Relaxed point defects in SrTa2N4 (Cmcm)

Each is one defect in a periodic cell, named by the atoms that it adds and removes. Nearby atoms may have rearranged, and its site needn't be the most stable one. Unless it was free, the lattice is the bulk crystal's, which may come from another functional.

Sr in place of one N atom (N55Sr15Ta28, charge +4, atomic moments summing to 0.7 μB), loosely relaxed in r2SCAN:
98
Lattice="0 -10.5189 0 0 0 10.6526 -10.9579 -5.2594 0" pbc="T T T"
Ta -4.917 -11.983 0.781
Ta -7.95 -11.929 0.843
Sr -0.014 -10.127 0.774
Ta -9.073 -6.92 0.804
Ta -6.054 -6.697 0.788
Ta -0.023 -6.696 0.789
Ta -3.044 -6.643 0.831
Ta -1.88 -1.682 0.803
N -10.952 -7.845 1.026
N -9.387 -13.327 1.075
N -6.314 -13.251 1.08
N -7.718 -8.107 1.147
N -1.566 -8.064 1.071
N -4.651 -7.993 1.072
N -3.245 -2.857 1.156
N -4.688 -11.367 2.634
N -7.842 -11.325 2.648
Sr -3.132 -9.368 2.626
N -6.266 -6.11 2.634
N -3.123 -6.061 2.638
N -9.463 -5.983 2.608
Sr -7.826 -4.121 2.64
N -1.497 -0.728 2.614
N -10.956 -11.448 2.667
Sr -9.426 -9.432 2.71
Sr -6.235 -9.391 2.706
Sr -1.536 -4.17 2.716
Sr -4.724 -4.133 2.716
Sr -10.955 -14.373 3.159
N -6.25 -13.203 4.218
N -7.863 -7.944 4.185
N -4.71 -7.944 4.206
N -3.103 -2.687 4.193
N -0.004 -2.671 4.202
N -9.331 -13.15 4.289
N -1.624 -7.879 4.284
Ta -4.642 -11.927 4.53
Ta -9.435 -6.656 4.46
Ta -6.341 -6.669 4.547
Ta -1.548 -1.386 4.457
Ta -7.766 -11.994 4.582
Ta -3.222 -6.74 4.586
Ta -0.019 -6.548 4.705
N -9.441 -10.483 5.342
N -6.247 -10.51 5.309
N -3.155 -10.504 5.28
N -0.008 -10.505 5.292
N -4.715 -5.257 5.316
N -7.804 -5.247 5.281
N -1.511 -5.215 5.336
Ta -9.318 -14.341 6.092
Ta -7.82 -9.06 6.05
Ta -4.698 -9.118 6.083
Ta -1.578 -9.082 6.091
Ta -10.93 -9.039 6.121
Ta -6.199 -3.844 6.082
Ta -3.082 -3.787 6.061
N -10.947 -13.06 6.399
N -7.789 -13.085 6.448
N -9.37 -7.807 6.41
N -6.276 -7.836 6.394
N -3.151 -7.823 6.437
N -4.663 -2.578 6.41
N -1.569 -2.549 6.419
Sr -6.22 -11.674 7.924
Sr -9.418 -11.623 7.934
N -1.556 -9.764 7.914
Sr -10.953 -6.461 7.903
Sr -4.723 -6.42 7.906
Sr -1.525 -6.363 7.932
N -9.386 -4.515 7.919
Sr -3.118 -11.692 8.01
N -7.834 -9.737 7.957
N -4.692 -9.702 7.974
N -10.951 -9.631 8.023
Sr -7.825 -6.439 7.99
N -6.251 -4.451 7.98
N -3.115 -4.49 7.967
N -7.732 -12.983 9.458
N -6.296 -7.842 9.543
N -3.23 -7.721 9.456
N -10.95 -13.258 9.582
N -9.34 -7.828 9.571
N -4.666 -2.582 9.553
N -1.61 -2.577 9.569
Ta -9.105 -14.206 9.664
Ta -1.851 -8.937 9.661
Ta -7.905 -9.202 9.793
Ta -4.883 -9.094 9.829
Ta -3.095 -3.954 9.802
Ta -6.1 -3.863 9.828
Ta -0.033 -3.869 9.935
N -9.366 -10.556 10.648
N -2.804 -10.556 10.599
N -6.169 -10.547 10.632
N -8.068 -5.283 10.608
N -4.762 -5.284 10.631
N -1.533 -5.294 10.65

Sr in place of one Ta atom (N56Sr15Ta27, charge -3), loosely relaxed in r2SCAN:
98
Lattice="0 -10.5189 0 0 0 10.6526 -10.9579 -5.2594 0" pbc="T T T"
N -10.814 -5.294 0.007
Ta -7.863 -12.033 0.787
Ta -4.782 -11.946 0.75
Ta -3.172 -6.804 0.794
Ta -9.482 -6.708 0.772
Ta -6.326 -6.661 0.751
Ta -1.686 -1.402 0.771
Sr -0.013 -6.564 0.894
N -9.165 -13.411 1.091
N -6.204 -13.266 1.107
N -1.78 -8.155 1.095
N -10.943 -7.996 1.087
N -7.792 -7.953 1.076
N -4.694 -7.99 1.1
N -3.11 -2.707 1.077
Sr -10.948 -14.609 2.637
Sr -6.241 -9.373 2.631
N -6.221 -6.085 2.645
N -3.081 -6.052 2.649
Sr -4.668 -4.118 2.644
N -4.703 -11.356 2.651
N -7.829 -11.333 2.66
Sr -3.144 -9.418 2.698
Sr -9.317 -9.308 2.677
N -9.39 -6.088 2.655
Sr -7.786 -4.159 2.69
Sr -1.58 -4.039 2.681
N -1.551 -0.821 2.656
N -10.927 -10.987 3.049
N -9.398 -13.216 4.227
N -6.261 -13.233 4.198
N -10.946 -7.95 4.233
N -7.792 -7.964 4.215
N -4.659 -7.969 4.201
N -1.548 -7.94 4.225
N -3.122 -2.693 4.22
Ta -7.955 -11.963 4.525
Ta -4.836 -11.958 4.534
Ta -6.354 -6.703 4.535
Ta -3.193 -6.712 4.509
Ta -9.514 -6.681 4.552
Ta -0.089 -6.629 4.612
Ta -1.697 -1.416 4.555
N -6.115 -10.522 5.311
N -2.993 -10.52 5.306
N -10.807 -5.26 5.327
N -7.666 -5.277 5.309
N -4.557 -5.261 5.316
N -9.217 -10.545 5.41
N -1.504 -5.239 5.465
Ta -7.923 -9.102 6.115
Ta -4.773 -9.082 6.11
Ta -3.222 -3.869 6.102
Ta -6.346 -3.831 6.115
Ta -0.123 -3.806 6.143
Ta -9.488 -14.346 6.168
Ta -1.648 -9.095 6.168
N -7.807 -13.083 6.433
N -9.367 -7.807 6.421
N -6.215 -7.808 6.417
N -3.115 -7.821 6.442
N -4.697 -2.558 6.409
N -1.553 -2.525 6.436
N -10.941 -13.115 6.532
Sr -6.252 -11.66 7.972
Sr -3.147 -11.701 7.99
Sr -9.37 -11.644 8.032
N -1.596 -9.784 7.964
N -10.952 -9.69 7.99
N -7.796 -9.68 7.969
N -4.691 -9.722 7.968
Sr -10.932 -6.386 7.981
Sr -7.794 -6.427 7.976
Sr -4.674 -6.411 7.965
Sr -1.559 -6.369 8.003
N -9.343 -4.503 7.979
N -6.251 -4.474 7.959
N -3.167 -4.414 7.977
N -7.791 -13.082 9.491
N -0.009 -7.951 9.479
N -9.39 -7.797 9.531
N -6.209 -7.788 9.517
N -3.127 -7.807 9.481
N -4.722 -2.539 9.532
N -1.57 -2.462 9.5
Ta -4.812 -9.078 9.848
Ta -6.359 -3.821 9.84
Ta -9.502 -14.37 9.905
Ta -7.954 -9.054 9.868
Ta -1.675 -9.05 9.899
Ta -3.284 -3.909 9.899
Ta -0.237 -3.748 9.855
N -1.65 -5.089 10.505
N -3.022 -10.563 10.637
N -9.039 -10.525 10.598
N -6.058 -10.521 10.64
N -7.678 -5.288 10.624
N -4.638 -5.266 10.613

Ta in place of one N atom (N55Sr14Ta29, charge +2), loosely relaxed in r2SCAN:
98
Lattice="0 -10.5189 0 0 0 10.6526 -10.9579 -5.2594 0" pbc="T T T"
N -9.392 -10.524 0.007
N -6.242 -10.534 0.002
N -4.688 -5.253 0.013
N -1.546 -5.253 0.024
N -3.187 -10.467 0.056
N -7.724 -5.207 0.069
Ta -10.954 -11.906 0.729
Ta -4.915 -11.931 0.722
Ta -6.023 -6.678 0.738
Ta -7.934 -11.925 0.77
Ta -3.015 -6.661 0.785
N -10.951 -7.382 0.939
Ta -8.972 -6.579 0.95
Ta -1.953 -1.32 0.985
N -9.38 -13.238 1.126
N -6.318 -13.217 1.122
N -7.716 -8.037 1.126
N -4.608 -7.954 1.125
N -1.552 -7.974 1.12
N -3.181 -2.799 1.128
Sr -10.933 -14.621 2.647
N -10.949 -11.342 2.646
Sr -9.386 -9.367 2.633
Sr -1.538 -4.117 2.63
N -4.696 -11.358 2.664
N -7.852 -11.31 2.679
Sr -6.229 -9.368 2.671
Sr -3.15 -9.305 2.705
N -6.237 -6.097 2.665
N -3.092 -6.056 2.683
N -9.301 -5.967 2.739
Sr -4.7 -4.108 2.667
Sr -7.772 -4.045 2.695
N -1.618 -11.219 2.76
N -9.38 -13.236 4.242
N -10.931 -7.997 4.192
N -7.796 -7.978 4.212
N -3.145 -2.724 4.206
N -6.276 -13.212 4.252
N -4.661 -7.966 4.257
N -1.55 -8.008 4.253
Ta -7.918 -11.927 4.529
Ta -4.813 -11.945 4.515
Ta -9.426 -6.702 4.51
Ta -6.33 -6.685 4.515
Ta -3.218 -6.672 4.541
Ta -0.082 -6.731 4.497
Ta -1.726 -1.47 4.533
N -9.299 -10.536 5.329
N -6.14 -10.526 5.331
N -10.753 -5.251 5.268
N -7.67 -5.285 5.346
N -4.574 -5.284 5.334
N -1.429 -5.316 5.299
N -2.974 -10.554 5.378
Ta -0.104 -3.92 5.946
Ta -9.496 -14.306 6.112
Ta -7.916 -9.1 6.11
Ta -4.827 -9.097 6.124
Ta -1.703 -9.059 6.127
Ta -6.393 -3.849 6.129
Ta -3.286 -3.837 6.13
N -9.37 -7.87 6.387
N -6.256 -7.848 6.449
N -1.574 -2.673 6.369
N -4.702 -2.578 6.443
N -10.95 -13.091 6.469
N -7.85 -13.106 6.476
N -3.11 -7.832 6.483
Sr -0.039 -1.141 7.295
Sr -9.377 -11.658 7.98
Sr -6.258 -11.68 8.005
Sr -3.151 -11.685 8.002
N -10.949 -9.707 7.986
N -7.82 -9.695 8.01
N -4.69 -9.711 8.01
Sr -7.802 -6.428 7.995
Sr -4.692 -6.411 8.007
Sr -1.559 -6.409 7.99
N -6.26 -4.444 8.013
N -3.121 -4.444 8.016
N -1.506 -9.809 8.063
N -9.471 -4.588 8.059
N -7.811 -13.052 9.536
N -3.131 -7.794 9.535
N -9.355 -7.706 9.543
N -1.574 -2.433 9.521
N -10.946 -13.121 9.591
N -6.237 -7.793 9.57
N -4.691 -2.532 9.584
Ta -10.936 -9.217 9.779
Ta -10.947 -6.441 9.827
Ta -9.332 -14.311 9.864
Ta -7.846 -9.078 9.882
Ta -4.71 -9.117 9.868
Ta -1.649 -9.062 9.891
Ta -6.251 -3.86 9.886
Ta -3.085 -3.815 9.889

Ta in place of one N atom (N55Sr14Ta29, charge +4), loosely relaxed in r2SCAN:
98
Lattice="0 -10.5189 0 0 0 10.6526 -10.9579 -5.2594 0" pbc="T T T"
N -9.384 -10.535 0.012
N -4.723 -5.279 0.01
N -1.553 -5.272 0.009
N -0.007 -0.627 0.246
Ta -10.947 -14.523 0.656
Ta -9.081 -6.586 0.718
Ta -1.878 -1.332 0.719
Ta -7.952 -11.976 0.788
Ta -4.894 -12.003 0.816
Ta -6.068 -6.724 0.803
Ta -3.028 -6.704 0.781
Ta -0.008 -6.467 0.883
N -9.408 -13.28 1.104
N -6.316 -13.282 1.106
N -7.729 -8.017 1.092
N -4.641 -8.021 1.106
N -1.544 -8.023 1.091
N -3.229 -2.761 1.089
N -4.728 -11.369 2.668
N -7.847 -11.323 2.657
Sr -6.238 -9.388 2.679
Sr -3.128 -9.404 2.67
Sr -9.333 -9.312 2.678
N -9.377 -6.239 2.659
N -6.242 -6.115 2.67
N -3.111 -6.067 2.654
N -0.001 -5.944 2.665
Sr -7.833 -4.151 2.677
Sr -4.72 -4.142 2.685
Sr -1.625 -4.05 2.684
N -1.594 -0.98 2.658
Sr -0.008 -9.611 3.215
N -9.424 -13.213 4.197
N -6.292 -13.236 4.215
N -4.673 -7.971 4.213
N -1.543 -7.95 4.194
N 0 -2.782 4.218
N -7.798 -8.001 4.256
N -3.173 -2.747 4.251
Ta -7.883 -11.959 4.516
Ta -4.787 -11.983 4.543
Ta -6.24 -6.714 4.545
Ta -3.149 -6.705 4.519
Ta -9.344 -6.754 4.595
Ta -0.041 -6.703 4.609
Ta -1.684 -1.493 4.6
N -9.369 -10.554 5.322
N -6.252 -10.56 5.348
N -3.097 -10.564 5.287
N -7.835 -5.304 5.285
N -4.683 -5.303 5.345
N -1.56 -5.303 5.333
N -10.94 -5.314 5.36
Ta -10.932 -9.062 5.953
Ta -9.357 -14.396 6.075
Ta -7.758 -9.155 6.097
Ta -4.648 -9.13 6.118
Ta -1.55 -9.135 6.089
Ta -6.268 -3.864 6.121
Ta -3.151 -3.897 6.105
N -10.948 -13.107 6.428
N -7.836 -13.133 6.416
N -9.392 -7.881 6.425
N -6.221 -7.888 6.428
N -3.095 -7.876 6.412
N -4.714 -2.63 6.432
N -1.552 -2.623 6.422
Sr -9.374 -11.655 7.912
N -1.602 -9.893 7.865
Sr -1.56 -6.401 7.915
N -9.334 -4.636 7.86
Sr -3.142 -11.816 7.985
Sr -6.238 -11.669 7.958
N -10.953 -9.761 7.993
N -7.84 -9.669 8.03
N -4.64 -9.738 7.996
Sr -7.802 -6.562 7.976
Sr -10.95 -6.515 8.037
Sr -4.705 -6.421 7.952
N -6.301 -4.49 8.002
N -3.105 -4.428 8.03
Ta -9.029 -14.348 9.549
N -7.723 -12.952 9.5
N -3.222 -7.706 9.498
N -4.677 -2.57 9.547
N -10.94 -13.467 9.557
Ta -1.909 -9.092 9.561
N -6.274 -7.827 9.559
N -9.474 -7.867 9.745
N -1.479 -2.611 9.744
Ta -10.956 -9.263 9.752
Ta -4.892 -9.117 9.865
Ta -6.055 -3.86 9.861
Ta -3.047 -3.935 9.95
Ta -7.904 -9.189 9.951
N -6.21 -10.536 10.649
N -3.093 -10.504 10.599
N -7.851 -5.242 10.623

Ta in place of one N atom (N55Sr14Ta29, charge +6), loosely relaxed in r2SCAN:
98
Lattice="0 -10.5189 0 0 0 10.6526 -10.9579 -5.2594 0" pbc="T T T"
N -3.095 -10.505 0.006
N -0.019 -10.514 0.015
N -7.841 -5.263 0.003
Ta -10.733 -11.92 0.343
Ta -3.396 -6.696 0.53
Ta -4.626 -11.953 0.797
Ta -7.679 -11.934 0.783
Ta -9.473 -6.697 0.808
Ta -6.447 -6.674 0.796
Ta -1.559 -1.379 0.78
N -6.222 -13.21 1.111
N -9.384 -13.147 1.066
N -7.878 -7.967 1.125
N -1.528 -7.977 1.117
N -4.739 -7.931 1.099
N -3.114 -2.676 1.096
N -0.017 -2.678 1.1
Sr -10.852 -14.696 2.664
N -7.822 -11.331 2.663
N -4.696 -11.333 2.663
Sr -9.462 -9.449 2.663
Sr -3.204 -9.439 2.663
Sr -6.288 -9.348 2.663
Ta -1.463 -6.902 2.661
N -9.384 -6.068 2.664
N -6.297 -6.062 2.663
N -3.097 -6.003 2.662
Sr -7.821 -4.067 2.663
Sr -4.703 -4.114 2.662
Sr -1.583 -3.878 2.664
N -1.56 -0.803 2.664
N -6.225 -13.208 4.216
N -7.878 -7.965 4.201
N -1.522 -7.976 4.208
N -4.737 -7.93 4.229
N -3.116 -2.675 4.231
N -0.018 -2.679 4.227
N -9.384 -13.147 4.261
Ta -4.639 -11.956 4.529
Ta -7.69 -11.932 4.538
Ta -9.48 -6.698 4.524
Ta -6.446 -6.672 4.528
Ta -1.566 -1.377 4.549
Ta -3.394 -6.694 4.794
Ta -10.738 -11.922 4.988
N -6.229 -10.523 5.333
N -3.089 -10.505 5.32
N -0.016 -10.514 5.314
N -7.836 -5.261 5.325
N -9.358 -10.515 5.401
N -4.683 -5.272 5.372
N -1.488 -5.233 5.358
Ta -9.265 -14.398 6.097
Ta -1.61 -9.175 6.105
Ta -7.915 -9.073 6.141
Ta -4.833 -9.124 6.101
Ta -6.179 -3.823 6.146
Ta -3.076 -3.807 6.145
Ta -0.053 -3.792 6.162
N -7.783 -13.112 6.426
N -9.4 -7.808 6.444
N -6.293 -7.829 6.413
N -3.119 -7.815 6.409
N -4.667 -2.572 6.443
N -0.007 -7.824 6.488
N -1.564 -2.537 6.462
N -9.369 -14.929 7.991
Sr -9.33 -11.692 7.991
Sr -6.25 -11.662 7.989
Sr -3.147 -11.647 7.99
N -10.952 -9.741 7.988
N -7.837 -9.721 7.988
N -4.712 -9.665 7.989
N -1.585 -9.688 7.99
Sr -10.938 -6.362 7.99
Sr -7.82 -6.405 7.99
Sr -4.71 -6.442 7.99
Sr -1.574 -6.426 7.99
N -6.227 -4.479 7.989
N -3.117 -4.471 7.989
N -9.401 -7.809 9.535
N -0.011 -7.823 9.494
N -4.667 -2.571 9.536
N -1.564 -2.536 9.518
N -7.782 -13.111 9.556
N -6.293 -7.827 9.566
N -3.122 -7.817 9.568
Ta -7.916 -9.072 9.835
Ta -6.173 -3.819 9.834
Ta -3.072 -3.811 9.833
Ta -0.052 -3.792 9.813
Ta -9.266 -14.4 9.884
Ta -1.607 -9.175 9.874
Ta -4.833 -9.123 9.874
N -9.359 -10.514 10.575
N -6.234 -10.524 10.645
N -4.686 -5.272 10.607
N -1.492 -5.229 10.617

Ta in place of one N atom (N55Sr14Ta29, charge +8), loosely relaxed in r2SCAN:
98
Lattice="0 -10.5189 0 0 0 10.6526 -10.9579 -5.2594 0" pbc="T T T"
N -0.011 -10.502 0.01
N -7.827 -5.261 0.005
N -1.421 -5.254 0.07
Ta -10.764 -11.942 0.251
Ta -3.386 -6.705 0.539
Ta -4.666 -11.954 0.806
Ta -7.718 -11.914 0.792
Ta -9.48 -6.698 0.803
Ta -6.447 -6.676 0.798
Ta -1.576 -1.385 0.768
N -6.237 -13.194 1.112
N -9.441 -13.104 1.108
N -7.878 -7.969 1.123
N -4.721 -7.929 1.108
N -1.494 -7.933 1.147
N -3.129 -2.672 1.092
N -0.017 -2.679 1.1
Sr -10.873 -14.724 2.661
N -7.846 -11.32 2.666
N -4.692 -11.322 2.664
Sr -9.442 -9.396 2.663
Sr -3.177 -9.425 2.663
Sr -6.275 -9.345 2.663
Ta -1.37 -6.804 2.657
N -9.384 -6.083 2.664
N -6.29 -6.065 2.663
N -3.047 -6.048 2.664
Sr -7.832 -4.072 2.662
Sr -4.707 -4.126 2.662
Sr -1.615 -3.814 2.665
N -1.57 -0.828 2.664
N -6.236 -13.197 4.218
N -9.437 -13.122 4.231
N -7.877 -7.968 4.202
N -4.718 -7.926 4.22
N -1.484 -7.928 4.176
N -3.13 -2.674 4.232
N -0.018 -2.678 4.227
Ta -4.666 -11.956 4.521
Ta -7.718 -11.916 4.54
Ta -9.48 -6.699 4.528
Ta -6.444 -6.674 4.526
Ta -1.572 -1.383 4.559
Ta -3.382 -6.7 4.785
Ta -10.766 -11.958 5.075
N -6.23 -10.527 5.329
N -3.066 -10.491 5.332
N -0.013 -10.505 5.314
N -7.826 -5.258 5.323
N -1.421 -5.254 5.259
N -9.35 -10.537 5.429
N -4.667 -5.272 5.367
Ta -9.277 -14.423 6.112
Ta -1.627 -9.195 6.106
Ta -7.912 -9.081 6.133
Ta -4.832 -9.121 6.106
Ta -6.202 -3.835 6.135
Ta -3.115 -3.787 6.15
Ta -0.045 -3.788 6.161
N -7.804 -13.125 6.404
N -9.402 -7.816 6.44
N -6.282 -7.829 6.4
N -3.102 -7.811 6.4
N -4.668 -2.578 6.446
N -1.571 -2.547 6.453
N -10.924 -13.088 6.566
N -9.355 -14.975 7.99
Sr -9.294 -11.664 7.988
Sr -6.247 -11.665 7.99
Sr -3.147 -11.645 7.991
N -7.816 -9.697 7.988
N -4.708 -9.662 7.989
N -1.581 -9.685 7.989
Sr -10.95 -6.384 7.986
Sr -7.811 -6.436 7.989
Sr -4.712 -6.436 7.99
Sr -1.587 -6.438 7.991
N -6.243 -4.463 7.99
N -3.108 -4.484 7.99
N -0.018 -4.493 7.989
N -10.926 -13.09 9.419
N -9.406 -7.815 9.534
N -4.675 -2.579 9.536
N -1.575 -2.546 9.526
N -7.812 -13.126 9.581
N -6.283 -7.827 9.578
N -3.107 -7.812 9.576
Ta -7.916 -9.079 9.841
Ta -6.215 -3.835 9.843
Ta -3.126 -3.791 9.83
Ta -0.052 -3.779 9.818
Ta -9.292 -14.43 9.857
Ta -1.628 -9.195 9.873
Ta -4.835 -9.12 9.872
N -9.348 -10.535 10.544
N -6.23 -10.527 10.648
N -3.066 -10.493 10.647
N -4.665 -5.272 10.611

Ta in place of one N atom (N55Sr14Ta29, charge +3, atomic moments summing to 0.7 μB), loosely relaxed in r2SCAN:
98
Lattice="0 -10.5189 0 0 0 10.6526 -10.9579 -5.2594 0" pbc="T T T"
N -3.216 -10.472 0.047
N -1.527 -5.284 0
N -7.72 -5.203 0.051
Ta -4.953 -11.929 0.712
Ta -5.977 -6.672 0.716
Ta -10.939 -11.964 0.772
Ta -7.948 -11.933 0.77
Ta -2.98 -6.68 0.777
Ta -2.047 -1.289 1.036
N -9.386 -13.269 1.12
N -6.323 -13.235 1.117
N -7.736 -8.05 1.131
N -4.602 -7.963 1.117
N -1.547 -7.999 1.117
N -10.937 -7.343 1.122
Ta -8.873 -6.538 1.055
N -3.19 -2.807 1.133
N -4.691 -11.361 2.645
N -10.948 -11.328 2.639
Sr -9.39 -9.365 2.644
N -6.267 -6.103 2.637
Sr -1.538 -4.107 2.642
Sr -10.942 -14.635 2.67
N -7.85 -11.314 2.66
Sr -6.234 -9.367 2.671
Sr -3.166 -9.283 2.717
N -3.097 -6.05 2.662
Sr -4.702 -4.103 2.669
Sr -7.763 -4.004 2.714
N -1.647 -11.207 2.79
N -9.27 -5.93 2.804
N -9.382 -13.212 4.219
N -6.261 -13.203 4.249
N -10.935 -7.982 4.203
N -7.812 -7.975 4.226
N -1.561 -7.975 4.22
N -4.683 -7.941 4.242
N -3.132 -2.718 4.226
Ta -7.919 -11.912 4.531
Ta -4.808 -11.933 4.51
Ta -6.341 -6.68 4.503
Ta -3.228 -6.655 4.529
Ta -0.093 -6.716 4.503
Ta -9.443 -6.694 4.567
Ta -1.717 -1.449 4.57
N -9.284 -10.516 5.314
N -6.146 -10.515 5.319
N -10.79 -5.252 5.287
N -7.681 -5.276 5.344
N -4.581 -5.26 5.325
N -1.435 -5.287 5.285
N -3.001 -10.539 5.363
Ta -0.116 -3.878 5.952
Ta -9.493 -14.294 6.075
Ta -7.927 -9.079 6.085
Ta -4.832 -9.084 6.117
Ta -1.715 -9.047 6.082
Ta -6.392 -3.844 6.114
Ta -3.289 -3.816 6.107
N -10.955 -13.073 6.43
N -7.837 -13.087 6.44
N -9.39 -7.856 6.42
N -6.267 -7.836 6.445
N -3.131 -7.811 6.443
N -4.696 -2.565 6.443
N -1.559 -2.639 6.408
Sr -0.034 -1.06 7.411
N -9.411 -15.03 7.988
Sr -9.36 -11.701 7.955
Sr -6.25 -11.681 7.983
Sr -3.135 -11.688 8.021
N -10.944 -9.786 7.966
N -7.824 -9.692 8.012
N -4.688 -9.709 8
N -1.555 -9.729 7.986
Sr -7.812 -6.429 8.005
Sr -4.693 -6.411 7.991
Sr -1.577 -6.445 7.96
N -6.256 -4.445 8
N -3.106 -4.427 8.021
N -7.811 -13.059 9.522
N -3.124 -7.8 9.525
N -10.939 -13.169 9.572
N -9.382 -7.762 9.57
N -6.244 -7.797 9.576
N -4.693 -2.526 9.574
N -1.551 -2.471 9.581
Ta -10.925 -9.369 9.75
Ta -9.315 -14.344 9.817
Ta -1.594 -9.092 9.821
Ta -7.741 -9.129 9.856
Ta -4.634 -9.116 9.855
Ta -6.259 -3.851 9.865
Ta -3.143 -3.86 9.879
Ta -10.923 -6.641 10.03
N -9.413 -10.564 10.646
N -6.282 -10.54 10.636
N -4.67 -5.251 10.637

Ta in place of one N atom (N55Sr14Ta29, charge +5, atomic moments summing to 0.8 μB), loosely relaxed in r2SCAN:
98
Lattice="0 -10.5189 0 0 0 10.6526 -10.9579 -5.2594 0" pbc="T T T"
N -9.39 -10.533 0.011
N -6.226 -10.543 0.001
N -4.711 -5.285 0.015
N -1.548 -5.267 0.01
N -0.013 -0.508 0.164
Ta -10.936 -14.41 0.676
Ta -9.114 -6.581 0.718
Ta -1.847 -1.329 0.721
Ta -4.857 -12.003 0.816
Ta -7.897 -11.945 0.803
Ta -6.102 -6.727 0.796
Ta -3.075 -6.67 0.801
Ta -0.005 -6.417 0.906
N -9.392 -13.267 1.123
N -6.305 -13.28 1.096
N -7.748 -8.005 1.088
N -4.646 -8.021 1.09
N -1.54 -8.022 1.109
N -3.213 -2.75 1.09
N -7.848 -11.332 2.646
N -9.406 -6.229 2.642
N -3.103 -6.085 2.642
N -1.568 -0.984 2.645
N -4.726 -11.368 2.665
Sr -6.24 -9.383 2.681
Sr -3.131 -9.405 2.666
Sr -9.332 -9.306 2.685
N -6.242 -6.123 2.666
N -0.001 -5.927 2.685
Sr -7.825 -4.155 2.672
Sr -4.716 -4.143 2.687
Sr -1.625 -4.042 2.691
Sr -0.015 -9.605 3.221
N -9.419 -13.212 4.196
N -6.293 -13.235 4.212
N -10.957 -8.037 4.225
N -4.672 -7.972 4.213
N -1.546 -7.947 4.195
N -3.169 -2.744 4.248
N -7.805 -7.996 4.251
Ta -7.885 -11.977 4.539
Ta -4.791 -11.981 4.543
Ta -6.252 -6.709 4.545
Ta -9.352 -6.766 4.605
Ta -3.164 -6.725 4.552
Ta -0.049 -6.697 4.628
Ta -1.688 -1.504 4.61
N -9.364 -10.56 5.331
N -6.245 -10.561 5.347
N -3.09 -10.565 5.283
N -7.828 -5.306 5.278
N -4.675 -5.31 5.342
N -1.551 -5.306 5.341
N -10.932 -5.313 5.361
Ta -10.94 -9.067 5.968
Ta -9.358 -14.399 6.06
Ta -7.771 -9.159 6.099
Ta -4.668 -9.14 6.12
Ta -1.562 -9.132 6.075
Ta -6.266 -3.872 6.126
Ta -3.154 -3.902 6.109
N -10.948 -13.113 6.427
N -7.835 -13.132 6.41
N -9.392 -7.88 6.424
N -6.226 -7.894 6.421
N -3.097 -7.872 6.407
N -4.712 -2.635 6.426
N -1.554 -2.622 6.421
N -9.322 -4.639 7.847
Sr -9.378 -11.671 7.923
N -1.612 -9.891 7.858
Sr -1.555 -6.42 7.931
Sr -3.146 -11.825 7.978
Sr -6.238 -11.676 7.957
N -10.952 -9.764 7.985
N -7.849 -9.671 8.029
N -4.643 -9.738 7.998
Sr -7.797 -6.573 7.971
Sr -10.951 -6.511 8.031
Sr -4.702 -6.432 7.953
N -6.297 -4.494 8.001
N -3.097 -4.436 8.03
Ta -8.991 -14.381 9.531
N -7.736 -12.981 9.483
N -3.198 -7.74 9.487
N -4.672 -2.577 9.542
N -10.937 -13.492 9.561
Ta -1.943 -9.13 9.551
N -6.277 -7.836 9.555
Ta -10.956 -9.261 9.748
N -9.488 -7.859 9.748
N -1.472 -2.604 9.746
Ta -4.901 -9.129 9.874
Ta -6.044 -3.864 9.867
Ta -3.035 -3.936 9.948
Ta -7.918 -9.188 9.952
N -3.103 -10.524 10.607
N -7.849 -5.259 10.626
